Relaxed point defects in Sr6Nb2O11 (P1)

Each is one defect in a periodic cell, named by the atoms that it adds and removes. Nearby atoms may have rearranged, and its site needn't be the most stable one. Unless it was free, the lattice is the bulk crystal's, which may come from another functional.

Se in place of one Nb atom (Nb11O66SeSr36, charge -1), loosely relaxed in r2SCAN:
114
Lattice="-0.0371 -10.2997 0.1003 -8.9412 5.1522 0.0105 3.2375 -2.0101 -19.0383" pbc="T T T"
O 1.977 -3.778 -17.872
O -1.015 -8.946 -17.753
O 2.225 -8.146 -17.761
O -0.741 -2.952 -17.813
O -3.744 -8.118 -17.724
O -3.967 -3.797 -17.743
O -2.977 -0.624 -17.584
O -5.941 -5.79 -17.506
O 0.01 -5.77 -17.544
Sr 0.452 -0.679 -17.386
Sr -2.555 -5.843 -17.28
Sr -5.542 -0.663 -17.338
Nb 0.442 -4.076 -16.558
Nb -2.531 1.05 -16.563
Nb -5.531 -4.123 -16.493
Sr 0.46 -7.493 -15.709
Sr -2.572 -2.337 -15.721
Sr -5.524 2.801 -15.709
O 0.912 -2.425 -15.504
O -2.086 -7.612 -15.416
O 1.715 -5.103 -15.391
O -1.133 -4.383 -15.367
O -5.117 -2.47 -15.435
O -1.345 -0.049 -15.363
O -4.131 0.733 -15.396
O 1.807 -9.631 -15.343
O -4.343 -5.21 -15.232
Sr 0.49 -0.674 -13.891
Sr -2.317 -5.847 -13.762
Sr -5.436 -0.672 -13.847
O 0.148 -6.593 -13.44
Sr 0.503 -4.081 -13.271
O -3.108 -1.569 -13.338
Sr -2.602 1.098 -13.254
Sr -5.609 -4.148 -13.236
O -6.203 -6.841 -13.048
O 1.014 -9.136 -12.358
O -1.864 -3.977 -12.271
O -4.983 1.159 -12.316
O -2.295 -7.217 -11.755
Nb 0.833 -7.23 -11.769
O -6.121 -2.077 -11.79
Nb -2.141 -2.066 -11.79
O -0.137 -2.073 -11.841
Se -5.218 -7.222 -11.67
O -1.837 -0.172 -11.263
O -5.056 -5.302 -11.16
O 1.038 -5.327 -11.179
O -6.275 2.708 -10.477
Sr 0.498 -10.405 -10.271
Sr -2.672 -5.255 -10.324
Sr -5.609 -0.02 -10.282
O -3.141 -2.535 -10.245
O 0.179 -7.861 -10.088
Sr -2.356 -8.596 -9.729
Sr -5.508 -3.469 -9.672
Sr 0.415 -3.523 -9.749
O -0.097 -1.672 -8.289
O -3.977 0.336 -8.271
O -3.129 -6.825 -8.234
O -1.02 -4.87 -8.234
O -6.053 -1.652 -8.224
O -6.955 -4.863 -8.148
O -6.778 1.059 -8.13
O -0.857 -9.271 -7.96
O -3.845 -4.115 -8.03
Sr -5.612 -7.018 -7.792
Sr 0.408 -7.036 -7.78
Sr -2.61 -1.864 -7.844
Nb 0.382 -10.439 -6.975
Nb -2.599 -5.297 -7.032
Nb -5.545 -0.114 -7.047
Sr 0.398 -3.612 -6.253
Sr -2.608 -8.767 -6.186
Sr -5.552 -3.63 -6.18
O -1.414 -6.507 -5.889
O -4.367 -1.328 -5.921
O -5.102 1.471 -5.868
O -7.343 3.779 -5.935
O 0.864 -8.848 -5.781
O -4.109 -5.761 -5.778
O -2.137 -3.696 -5.844
O -7.08 -0.565 -5.818
O -1.087 -0.606 -5.825
Sr -2.543 -1.773 -4.352
Sr -5.556 -6.923 -4.276
Sr 0.42 -6.911 -4.322
O -2.924 0.733 -3.856
Sr -2.468 -5.305 -3.788
O -5.903 -4.44 -3.768
O 0.046 -4.418 -3.831
Sr -5.428 -0.149 -3.803
Sr 0.515 -10.461 -3.742
O -4.387 -2.174 -2.783
O -7.348 2.972 -2.778
O -1.413 -7.317 -2.737
Nb 0.032 -3.34 -2.281
O -6.93 -1.596 -2.268
O -0.957 -1.603 -2.313
Nb -2.963 -8.484 -2.207
O -3.965 -6.756 -2.228
Nb -5.933 -3.333 -2.237
O -4.693 1.045 -1.752
O -7.711 -4.078 -1.7
O -1.746 -4.089 -1.741
Sr -2.942 -2.152 -0.762
Sr -5.906 2.962 -0.764
O -2.016 -9.073 -0.675
Sr 0.026 -7.315 -0.721
O -5.004 -3.908 -0.691
O -7.982 1.198 -0.734
Sr -2.978 -5.489 -0.162
Sr -5.946 -0.351 -0.185
Sr -8.892 4.806 -0.224

Se in place of one Nb atom (Nb11O66SeSr36, atomic moments summing to 0.9 μB), loosely relaxed in r2SCAN:
114
Lattice="-0.0371 -10.2997 0.1003 -8.9412 5.1522 0.0105 3.2375 -2.0101 -19.0383" pbc="T T T"
O 2.209 -8.135 -17.752
O 1.982 -3.774 -17.815
O -0.743 -2.955 -17.792
O -1.018 -8.926 -17.741
O -3.753 -8.114 -17.726
O -3.984 -3.767 -17.737
O -2.969 -0.616 -17.584
O -5.959 -5.775 -17.493
O 0.001 -5.764 -17.534
Sr 0.442 -0.673 -17.368
Sr -2.573 -5.827 -17.297
Sr -5.546 -0.667 -17.333
Nb -2.537 1.062 -16.588
Nb -5.55 -4.096 -16.498
Nb 0.43 -4.079 -16.548
Sr 0.418 -7.487 -15.696
Sr -2.576 -2.322 -15.732
Sr -5.517 2.809 -15.723
O 0.902 -2.444 -15.458
O -2.134 -7.601 -15.403
O -1.163 -4.39 -15.355
O -5.124 -2.455 -15.417
O -1.329 -0.02 -15.355
O -4.134 0.721 -15.396
O 1.803 -9.6 -15.309
O 1.652 -5.157 -15.329
O -4.353 -5.19 -15.246
Sr 0.529 -0.66 -13.87
Sr -2.428 -5.8 -13.806
Sr -5.427 -0.643 -13.845
O -0.064 -6.704 -13.335
Sr 0.428 -4.09 -13.295
O -3.099 -1.573 -13.345
Sr -2.578 1.067 -13.336
Sr -5.575 -4.13 -13.246
O -6.108 -6.832 -13.072
O 1.088 -9.147 -12.259
O -1.877 -3.993 -12.251
O -4.91 1.239 -12.317
O -2.882 -7.206 -11.77
Nb 0.865 -7.218 -11.77
O -6.071 -2.075 -11.794
Nb -2.137 -2.065 -11.794
O -0.135 -2.063 -11.826
Se -5.117 -7.232 -11.706
O 1.119 -5.302 -11.262
O -1.879 -0.149 -11.294
O -4.976 -5.395 -11.188
O -6.083 2.652 -10.449
O -3.138 -2.533 -10.252
Sr -5.554 -0.039 -10.289
Sr 0.381 -10.355 -10.23
O -0.079 -7.707 -10.203
Sr -2.636 -5.213 -10.248
Sr 0.48 -3.52 -9.763
Sr -2.487 -8.64 -9.691
Sr -5.485 -3.508 -9.698
O -6.072 -1.662 -8.28
O -0.086 -1.681 -8.311
O -3.959 0.301 -8.272
O -3.101 -6.829 -8.228
O -1.005 -4.85 -8.24
O -6.975 -4.844 -8.193
O -6.753 1.057 -8.151
O -3.835 -4.143 -8.06
O -0.857 -9.291 -8.028
Sr -5.594 -7.011 -7.796
Sr 0.376 -7.044 -7.804
Sr -2.599 -1.889 -7.841
Nb -5.551 -0.136 -7.059
Nb 0.381 -10.447 -6.983
Nb -2.585 -5.299 -7.009
Sr 0.41 -3.619 -6.263
Sr -2.599 -8.78 -6.182
Sr -5.564 -3.637 -6.2
O -7.332 3.79 -5.964
O -1.406 -6.513 -5.897
O -2.132 -3.697 -5.85
O -4.378 -1.353 -5.938
O -7.087 -0.585 -5.85
O -1.095 -0.614 -5.856
O -5.104 1.455 -5.889
O 0.84 -8.849 -5.814
O -4.103 -5.756 -5.783
Sr -5.552 -6.927 -4.283
Sr 0.423 -6.916 -4.324
Sr -2.549 -1.773 -4.35
O -2.927 0.724 -3.86
Sr -2.462 -5.308 -3.769
O -5.925 -4.433 -3.781
O 0.044 -4.424 -3.834
Sr -5.43 -0.152 -3.806
Sr 0.51 -10.457 -3.74
O -4.388 -2.177 -2.781
O -7.352 2.97 -2.803
O -1.413 -7.331 -2.747
Nb 0.035 -3.34 -2.284
O -6.933 -1.6 -2.269
O -0.958 -1.603 -2.309
Nb -2.967 -8.489 -2.211
O -3.962 -6.755 -2.232
Nb -5.938 -3.335 -2.24
O -4.703 1.053 -1.761
O -7.711 -4.086 -1.687
O -1.741 -4.089 -1.731
Sr -2.946 -2.154 -0.761
Sr -5.914 2.978 -0.789
O -2.031 -9.07 -0.668
Sr 0.02 -7.313 -0.727
O -5.003 -3.907 -0.692
O -7.976 1.216 -0.732
Sr -2.986 -5.482 -0.162
Sr -5.948 -0.342 -0.194
Sr 0.028 -0.34 -0.229

Se in place of one Nb atom (Nb11O66SeSr36, charge +1), relaxed in HSE06:
114
Lattice="-0.0371 -10.2997 0.1003 -8.9412 5.1522 0.0105 3.2375 -2.0101 -19.0383" pbc="T T T"
O 1.996 -3.762 -17.772
O -0.717 -2.953 -17.773
O -1.016 -8.918 -17.724
O -3.737 -8.116 -17.722
O 2.217 -8.135 -17.749
O -3.988 -3.747 -17.732
O -2.958 -0.6 -17.576
O -5.956 -5.751 -17.491
O 0.013 -5.743 -17.526
Sr 0.45 -0.666 -17.367
Sr -2.566 -5.805 -17.317
Sr -5.541 -0.674 -17.344
Nb -2.531 1.072 -16.607
Nb -5.546 -4.077 -16.51
Nb 0.439 -4.073 -16.542
Sr -5.494 2.816 -15.767
Sr 0.409 -7.477 -15.694
Sr -2.581 -2.308 -15.734
O -2.152 -7.605 -15.397
O -1.164 -4.378 -15.354
O 0.921 -2.462 -15.424
O -5.132 -2.446 -15.412
O -4.118 0.728 -15.396
O 1.823 -9.573 -15.294
O -4.351 -5.156 -15.264
O 1.614 -5.175 -15.3
O -1.323 -0.001 -15.344
Sr -2.457 -5.768 -13.862
Sr -5.432 -0.613 -13.864
Sr 0.559 -0.642 -13.885
Sr -2.56 1.033 -13.392
O -0.153 -6.757 -13.277
Sr -5.569 -4.083 -13.264
Sr 0.373 -4.104 -13.301
O -3.1 -1.576 -13.325
O -5.911 -6.79 -13.102
O -4.898 1.356 -12.328
O 1.103 -9.142 -12.196
O -1.918 -3.999 -12.236
O -3.286 -7.202 -11.769
Nb 0.842 -7.212 -11.758
O -6.088 -2.069 -11.797
Nb -2.147 -2.066 -11.784
O -0.154 -2.058 -11.811
Se -5.034 -7.226 -11.72
O 1.134 -5.299 -11.283
O -1.934 -0.141 -11.293
O -4.953 -5.506 -11.206
O -5.776 2.606 -10.389
O -3.146 -2.536 -10.259
Sr -5.532 -0.08 -10.28
Sr 0.299 -10.327 -10.197
O -0.191 -7.641 -10.245
Sr -2.622 -5.175 -10.178
Sr -5.498 -3.545 -9.683
Sr 0.503 -3.536 -9.724
Sr -2.537 -8.672 -9.612
O -6.073 -1.666 -8.297
O -0.083 -1.681 -8.31
O -3.957 0.262 -8.251
O -3.075 -6.818 -8.221
O -6.993 -4.862 -8.201
O -1.01 -4.84 -8.229
O -6.717 1.056 -8.162
O -3.828 -4.168 -8.065
O -0.853 -9.302 -8.029
Sr 0.363 -7.054 -7.803
Sr -2.599 -1.911 -7.828
Sr -5.564 -7.016 -7.75
Nb -5.554 -0.151 -7.052
Nb 0.382 -10.462 -6.974
Nb -2.58 -5.305 -6.979
Sr -2.59 -8.806 -6.151
Sr -5.57 -3.646 -6.194
Sr 0.413 -3.624 -6.248
O -7.329 3.795 -5.972
O -1.409 -6.516 -5.903
O -4.397 -1.365 -5.942
O -7.093 -0.587 -5.877
O -1.085 -0.626 -5.862
O -5.104 1.432 -5.894
O 0.835 -8.866 -5.829
O -4.098 -5.762 -5.788
O -2.135 -3.713 -5.85
Sr -2.552 -1.775 -4.354
Sr -5.551 -6.928 -4.283
Sr 0.427 -6.917 -4.338
O -5.923 -4.427 -3.77
O 0.045 -4.426 -3.818
Sr -5.417 -0.164 -3.793
O -2.925 0.716 -3.844
Sr 0.522 -10.463 -3.723
Sr -2.445 -5.32 -3.74
O -1.41 -7.361 -2.765
O -4.382 -2.192 -2.778
O -7.352 2.953 -2.817
Nb 0.041 -3.341 -2.282
O -6.92 -1.617 -2.277
O -0.946 -1.622 -2.307
Nb -2.963 -8.493 -2.21
O -3.943 -6.77 -2.234
Nb -5.931 -3.335 -2.239
O -4.694 1.056 -1.765
O -7.69 -4.091 -1.676
O -1.719 -4.098 -1.718
Sr -2.939 -2.167 -0.764
Sr -5.912 2.978 -0.813
O -2.038 -9.065 -0.676
Sr 0.024 -7.317 -0.745
O -5.001 -3.9 -0.702
O -7.97 1.233 -0.742
Sr -5.94 -0.329 -0.185
Sr 0.022 -0.328 -0.225
Sr -2.985 -5.472 -0.147

Se in place of one Nb atom (Nb11O66SeSr36, atomic moments summing to 0.9 μB), relaxed in HSE06:
114
Lattice="-0.0371 -10.2997 0.1003 -8.9412 5.1522 0.0105 3.2375 -2.0101 -19.0383" pbc="T T T"
O 2.225 -8.14 -17.76
O 1.982 -3.774 -17.822
O -0.724 -2.955 -17.802
O -1.021 -8.927 -17.746
O -3.735 -8.117 -17.736
O -3.983 -3.77 -17.738
O -2.966 -0.604 -17.584
O -5.954 -5.762 -17.499
O 0.006 -5.751 -17.539
Sr 0.448 -0.666 -17.381
Sr -2.566 -5.82 -17.306
Sr -5.54 -0.664 -17.346
Nb 0.435 -4.073 -16.558
Nb -2.532 1.07 -16.595
Nb -5.544 -4.09 -16.505
Sr 0.421 -7.473 -15.702
Sr -2.573 -2.313 -15.733
Sr -5.518 2.823 -15.736
O 0.906 -2.443 -15.478
O -2.129 -7.6 -15.423
O -1.15 -4.377 -15.372
O -5.12 -2.455 -15.435
O -1.335 -0.008 -15.367
O -4.128 0.744 -15.414
O 1.811 -9.582 -15.327
O -4.363 -5.179 -15.252
O 1.649 -5.143 -15.345
Sr -5.417 -0.632 -13.869
Sr 0.531 -0.649 -13.894
Sr -2.417 -5.798 -13.819
O -0.046 -6.707 -13.329
Sr 0.421 -4.091 -13.296
O -3.093 -1.574 -13.336
Sr -2.589 1.069 -13.335
Sr -5.587 -4.127 -13.249
O -6.108 -6.826 -13.067
O 1.08 -9.139 -12.263
O -1.89 -3.984 -12.253
O -4.917 1.245 -12.307
O -2.873 -7.205 -11.774
Nb 0.87 -7.218 -11.769
O -6.083 -2.072 -11.799
Nb -2.142 -2.063 -11.792
O -0.154 -2.061 -11.831
Se -5.133 -7.229 -11.699
O 1.106 -5.309 -11.255
O -1.887 -0.155 -11.288
O -4.985 -5.394 -11.187
O -6.095 2.654 -10.45
O -3.134 -2.53 -10.257
Sr -5.571 -0.039 -10.28
Sr 0.374 -10.356 -10.228
O -0.055 -7.71 -10.204
Sr -2.651 -5.213 -10.25
Sr -2.48 -8.638 -9.678
Sr -5.485 -3.515 -9.674
Sr 0.473 -3.528 -9.74
O -6.07 -1.659 -8.263
O -0.086 -1.679 -8.294
O -3.978 0.294 -8.257
O -3.107 -6.826 -8.212
O -6.986 -4.856 -8.173
O -1.021 -4.86 -8.226
O -6.753 1.049 -8.133
O -0.851 -9.295 -8.013
O -3.833 -4.148 -8.044
Sr 0.377 -7.05 -7.798
Sr -5.601 -7.02 -7.785
Sr -2.604 -1.894 -7.839
Nb 0.374 -10.451 -6.975
Nb -2.592 -5.303 -7.003
Nb -5.556 -0.139 -7.048
Sr 0.404 -3.625 -6.252
Sr -2.606 -8.788 -6.177
Sr -5.567 -3.643 -6.188
O -7.343 3.791 -5.96
O -1.418 -6.513 -5.897
O -4.388 -1.35 -5.936
O -1.09 -0.612 -5.85
O -5.106 1.442 -5.881
O 0.839 -8.863 -5.809
O -4.101 -5.753 -5.777
O -2.135 -3.711 -5.847
O -7.084 -0.582 -5.845
Sr -2.552 -1.773 -4.362
Sr -5.558 -6.925 -4.292
Sr 0.416 -6.916 -4.336
Sr -2.454 -5.317 -3.759
O -5.923 -4.429 -3.764
O 0.044 -4.424 -3.817
Sr -5.419 -0.161 -3.795
O -2.925 0.727 -3.845
Sr 0.52 -10.465 -3.728
O -1.414 -7.347 -2.751
O -4.388 -2.192 -2.786
O -7.353 2.952 -2.806
Nb 0.036 -3.342 -2.283
O -6.923 -1.615 -2.274
O -0.949 -1.621 -2.314
Nb -2.966 -8.489 -2.211
O -3.952 -6.771 -2.235
Nb -5.935 -3.334 -2.239
O -4.69 1.05 -1.759
O -7.696 -4.088 -1.684
O -1.729 -4.094 -1.73
Sr -2.941 -2.163 -0.772
Sr -5.912 2.97 -0.8
O -2.034 -9.065 -0.683
Sr 0.023 -7.322 -0.738
O -5.006 -3.9 -0.706
O -7.98 1.222 -0.745
Sr -2.983 -5.475 -0.151
Sr -5.945 -0.334 -0.181
Sr 0.032 -0.332 -0.222

Se in place of one Nb atom (Nb11O66SeSr36, charge -1), relaxed in HSE06:
114
Lattice="-0.0371 -10.2997 0.1003 -8.9412 5.1522 0.0105 3.2375 -2.0101 -19.0383" pbc="T T T"
O 1.976 -3.779 -17.88
O -1.018 -8.946 -17.752
O 2.24 -8.15 -17.765
O -0.72 -2.951 -17.823
O -3.726 -8.119 -17.728
O -3.966 -3.796 -17.735
O -2.974 -0.612 -17.579
O -5.934 -5.777 -17.508
O 0.013 -5.759 -17.542
Sr 0.46 -0.672 -17.398
Sr -2.55 -5.836 -17.281
Sr -5.536 -0.657 -17.345
Nb 0.448 -4.069 -16.568
Nb -2.525 1.059 -16.566
Nb -5.526 -4.115 -16.497
Sr 0.467 -7.479 -15.712
Sr -2.573 -2.327 -15.719
Sr -5.524 2.818 -15.721
O 0.916 -2.422 -15.525
O 1.81 -9.614 -15.362
O -2.079 -7.611 -15.43
O 1.718 -5.087 -15.411
O -1.12 -4.368 -15.384
O -5.117 -2.468 -15.446
O -1.35 -0.039 -15.374
O -4.122 0.761 -15.41
O -4.357 -5.197 -15.237
Sr -5.423 -0.653 -13.868
Sr 0.489 -0.664 -13.92
Sr -2.296 -5.849 -13.769
O 0.168 -6.586 -13.444
Sr 0.494 -4.08 -13.271
O -3.103 -1.561 -13.33
Sr -5.627 -4.146 -13.243
Sr -2.606 1.108 -13.245
O -6.213 -6.83 -13.05
O 0.986 -9.121 -12.385
O -1.884 -3.968 -12.277
O -5.002 1.171 -12.308
O -0.158 -2.071 -11.855
O -2.252 -7.217 -11.758
Nb 0.835 -7.23 -11.777
O -6.141 -2.078 -11.801
Nb -2.147 -2.063 -11.793
Se -5.239 -7.219 -11.676
O -1.854 -0.178 -11.257
O -5.082 -5.308 -11.168
O 1.015 -5.34 -11.17
O -6.284 2.704 -10.485
Sr 0.486 -10.407 -10.282
Sr -2.688 -5.264 -10.338
O -3.137 -2.536 -10.258
Sr -5.624 -0.022 -10.279
O 0.212 -7.87 -10.096
Sr -2.338 -8.588 -9.729
Sr -5.508 -3.481 -9.658
Sr 0.414 -3.528 -9.73
O -0.101 -1.668 -8.275
O -3.994 0.323 -8.253
O -3.13 -6.819 -8.229
O -1.033 -4.876 -8.227
O -6.051 -1.653 -8.209
O -6.971 -4.876 -8.132
O -6.776 1.049 -8.117
O -3.843 -4.125 -8.02
O -0.854 -9.275 -7.946
Sr -5.615 -7.026 -7.782
Sr 0.41 -7.043 -7.781
Sr -2.619 -1.873 -7.849
Nb 0.373 -10.444 -6.967
Nb -2.603 -5.301 -7.031
Nb -5.549 -0.118 -7.038
Sr -2.611 -8.774 -6.181
Sr -5.554 -3.638 -6.172
Sr 0.393 -3.621 -6.241
O -1.424 -6.505 -5.893
O -4.374 -1.324 -5.919
O -5.104 1.46 -5.862
O -7.355 3.777 -5.933
O 0.863 -8.863 -5.777
O -4.103 -5.761 -5.776
O -2.141 -3.709 -5.844
O -7.076 -0.564 -5.814
O -1.081 -0.606 -5.817
Sr -2.547 -1.772 -4.359
Sr -5.561 -6.921 -4.28
Sr 0.413 -6.913 -4.33
Sr -2.459 -5.315 -3.777
O -5.9 -4.434 -3.751
O 0.046 -4.417 -3.811
Sr -5.416 -0.156 -3.787
O -2.921 0.738 -3.837
Sr 0.524 -10.471 -3.729
O -4.387 -2.189 -2.782
O -7.349 2.953 -2.773
O -1.414 -7.333 -2.736
Nb 0.034 -3.344 -2.274
O -6.919 -1.612 -2.266
O -0.948 -1.622 -2.314
Nb -2.96 -8.484 -2.202
O -3.955 -6.773 -2.224
Nb -5.931 -3.334 -2.233
O -7.697 -4.082 -1.694
O -1.734 -4.095 -1.732
O -4.678 1.043 -1.738
Sr -2.936 -2.161 -0.768
Sr -5.903 2.954 -0.768
O -2.015 -9.066 -0.684
Sr 0.03 -7.323 -0.727
O -5.009 -3.901 -0.697
O -7.987 1.202 -0.739
Sr -5.941 -0.343 -0.166
Sr -8.885 4.813 -0.214
Sr -2.977 -5.481 -0.146

Rh in place of one Sr atom (Nb12O66RhSr35, charge +1), loosely relaxed in r2SCAN:
114
Lattice="-0.0371 -10.2997 0.1003 -8.9412 5.1522 0.0105 3.2375 -2.0101 -19.0383" pbc="T T T"
O -0.791 -3.1 -17.811
O -1.032 -8.848 -17.732
O -3.751 -8.158 -17.705
O 2.224 -8.097 -17.737
O -3.956 -3.719 -17.651
O 1.982 -3.733 -17.721
O 0.065 -5.807 -17.579
O -5.811 -5.735 -17.408
O -2.841 -0.657 -17.369
Sr -2.543 -5.806 -17.339
Sr 0.357 -0.727 -17.335
Sr -5.468 -0.569 -17.22
Nb 0.468 -4.145 -16.568
Nb -5.612 -3.951 -16.541
Nb -2.52 1.062 -16.547
Sr 0.261 -7.483 -15.632
Sr -2.586 -2.673 -15.564
Sr -5.195 -7.27 -15.53
O -1.216 -4.773 -15.398
O 0.444 -2.519 -15.406
O -5.114 -2.429 -15.357
O 1.955 -9.658 -15.256
O -2.345 -7.388 -15.337
O 1.643 -5.183 -15.279
O -1.094 0.432 -15.305
O -4.095 0.793 -15.336
O -3.975 -5.09 -15.015
Rh -2.309 -5.792 -14.014
Sr 0.563 -0.664 -13.863
Sr -5.332 -0.54 -13.75
Sr 0.236 -4.185 -13.375
O -3.02 -1.407 -13.437
O -6.174 3.439 -13.374
O -0.44 -6.744 -13.254
Sr -2.401 1.273 -13.313
Sr -5.371 -4.084 -13.224
O -2.184 -4.025 -12.742
O -3.209 -6.877 -12.367
O 1.06 -9.12 -12.276
O -4.562 1.194 -12.029
O -0.184 -2.228 -11.878
Nb -2.13 -2.055 -11.901
Nb -5.158 -7.196 -11.777
Nb 0.752 -7.223 -11.797
O -6.161 -2.012 -11.805
O 0.968 -5.3 -11.307
O -1.821 -0.212 -11.295
O -4.95 -5.361 -11.092
Sr -2.543 -5.247 -10.509
O -3.037 -2.686 -10.364
O -0.208 -7.702 -10.256
O -6.168 2.615 -10.343
Sr 0.413 -10.391 -10.211
Sr -5.692 -0.008 -10.219
Sr -5.453 -3.478 -9.687
Sr 0.484 -3.507 -9.716
Sr -2.558 -8.757 -9.648
O -3.124 -6.789 -8.388
O -1.013 -4.876 -8.294
O -0.098 -1.67 -8.316
O -3.981 0.266 -8.27
O -6.997 -4.83 -8.199
O -6.097 -1.669 -8.248
O -6.793 1.018 -8.067
O -0.89 -9.306 -8.036
O -3.837 -4.081 -8.037
Sr 0.349 -7.066 -7.813
Sr -5.614 -7.03 -7.819
Sr -2.582 -1.905 -7.847
Nb -2.6 -5.308 -7.109
Nb 0.375 -10.456 -6.97
Nb -5.558 -0.163 -7.006
Sr 0.404 -3.658 -6.227
Sr -5.565 -3.644 -6.204
Sr -2.595 -8.806 -6.133
O -7.345 3.779 -5.975
O -1.406 -6.527 -5.949
O -4.099 -5.802 -5.851
O -2.117 -3.73 -5.876
O -4.364 -1.376 -5.918
O -5.081 1.429 -5.856
O 0.819 -8.86 -5.814
O -7.062 -0.612 -5.783
O -1.102 -0.619 -5.84
Sr -2.54 -1.815 -4.355
Sr -5.544 -6.925 -4.318
Sr 0.422 -6.937 -4.332
Sr -2.424 -5.333 -3.833
O -5.95 -4.433 -3.79
O 0.077 -4.446 -3.788
Sr -5.421 -0.151 -3.752
O -2.922 0.683 -3.794
Sr 0.509 -10.478 -3.718
O -4.382 -2.201 -2.777
O -7.33 2.941 -2.82
O -1.392 -7.365 -2.737
O -3.945 -6.777 -2.271
O -0.931 -1.616 -2.262
Nb -2.953 -8.498 -2.172
Nb -5.922 -3.358 -2.239
Nb 0.061 -3.344 -2.244
O -6.919 -1.618 -2.219
O -1.716 -4.112 -1.741
O -4.675 1.064 -1.663
O -7.693 -4.116 -1.647
Sr 0.052 -7.332 -0.761
Sr -2.952 -2.2 -0.779
Sr -5.894 3.069 -0.821
O -4.971 -3.995 -0.731
O -2.007 -9.004 -0.585
O -7.95 1.304 -0.64
Sr -2.96 -5.505 -0.202
Sr 0.024 -0.32 -0.169
Sr -5.962 -0.303 -0.125

Rh in place of one Sr atom (Nb12O66RhSr35, charge +3, atomic moments summing to 1.9 μB), loosely relaxed in r2SCAN:
114
Lattice="-0.0371 -10.2997 0.1003 -8.9412 5.1522 0.0105 3.2375 -2.0101 -19.0383" pbc="T T T"
O 2.206 -8.087 -17.757
O -0.788 -3.115 -17.818
O -1.036 -8.851 -17.692
O 1.997 -3.719 -17.728
O -3.741 -8.155 -17.628
O -3.935 -3.717 -17.591
O 0.053 -5.825 -17.515
Sr -2.538 -5.817 -17.381
O -5.786 -5.734 -17.407
O -2.871 -0.694 -17.364
Sr 0.386 -0.742 -17.386
Sr -5.512 -0.598 -17.27
Nb 0.486 -4.135 -16.603
Nb -5.634 -3.939 -16.582
Nb -2.528 0.987 -16.571
Sr 0.314 -7.514 -15.635
Sr -2.57 -2.633 -15.629
Sr -5.309 -7.329 -15.544
O -1.254 -4.736 -15.369
O 0.433 -2.518 -15.43
O -5.124 -2.45 -15.351
O 1.981 -9.687 -15.261
O 1.678 -5.151 -15.288
O -1.118 0.461 -15.279
O -2.27 -7.283 -15.249
O -4.017 0.859 -15.244
O -3.949 -5.161 -14.933
Rh -2.329 -5.782 -14.036
Sr 0.559 -0.659 -13.88
Sr -5.304 -0.529 -13.742
Sr 0.319 -4.156 -13.406
O -3.032 -1.546 -13.412
O -6.257 3.32 -13.368
O -0.44 -6.73 -13.283
Sr -2.393 -8.969 -13.2
Sr -5.423 -4.045 -13.21
O -2.154 -4.314 -12.822
O -3.265 -6.811 -12.59
O 1.046 -9.103 -12.297
O -0.242 -2.26 -11.916
O -4.456 1.274 -11.902
Nb -5.229 -7.192 -11.762
Nb 0.755 -7.198 -11.806
O -6.156 -2.002 -11.81
Nb -2.114 -1.914 -11.822
O 0.978 -5.28 -11.343
O -1.822 -0.142 -11.272
O -4.911 -5.378 -11.128
Sr -2.513 -5.286 -10.42
O -2.988 -2.759 -10.401
O -6.297 2.684 -10.384
O -0.232 -7.662 -10.285
Sr 0.456 -10.35 -10.165
Sr -5.715 0 -10.189
Sr -5.434 -3.49 -9.67
Sr 0.45 -3.511 -9.698
Sr -2.575 -8.741 -9.581
O -3.16 -6.758 -8.412
O -1.022 -4.891 -8.299
O -6.087 -1.663 -8.271
O -0.107 -1.639 -8.345
O -3.978 0.252 -8.27
O -6.984 -4.821 -8.198
O -6.79 1.02 -8.086
O -0.866 -9.282 -8.035
O -3.821 -4.062 -8.039
Sr 0.361 -7.055 -7.805
Sr -5.633 -7.026 -7.799
Sr -2.577 -1.9 -7.81
Nb -2.605 -5.302 -7.085
Nb 0.374 -10.449 -6.957
Nb -5.557 -0.163 -7.003
Sr 0.411 -3.661 -6.217
Sr -5.565 -3.64 -6.198
Sr -2.593 -8.804 -6.107
O -1.413 -6.528 -5.954
O -7.349 3.775 -5.979
O -4.105 -5.801 -5.853
O -2.117 -3.732 -5.873
O -4.368 -1.371 -5.913
O -1.108 -0.621 -5.85
O -5.087 1.429 -5.866
O 0.823 -8.867 -5.803
O -7.07 -0.614 -5.799
Sr -2.538 -1.816 -4.356
Sr -5.544 -6.927 -4.322
Sr 0.418 -6.937 -4.345
Sr -2.431 -5.332 -3.82
O -5.942 -4.446 -3.782
O 0.06 -4.449 -3.781
Sr -5.427 -0.149 -3.759
O -2.943 0.675 -3.789
Sr 0.515 -10.481 -3.719
O -1.403 -7.38 -2.757
O -4.385 -2.2 -2.783
O -7.326 2.931 -2.816
O -3.948 -6.79 -2.254
O -0.924 -1.623 -2.263
Nb -2.952 -8.51 -2.171
Nb -5.917 -3.359 -2.246
Nb 0.065 -3.351 -2.242
O -6.923 -1.624 -2.229
O -1.704 -4.117 -1.7
O -7.68 -4.117 -1.633
O -4.663 1.051 -1.623
Sr -5.896 3.051 -0.852
Sr 0.035 -7.327 -0.815
Sr -2.946 -2.173 -0.823
O -4.96 -3.967 -0.718
O -1.979 -9.021 -0.593
O -7.932 1.302 -0.633
Sr -2.999 -5.492 -0.213
Sr -5.976 -0.341 -0.168
Sr -8.895 4.832 -0.185
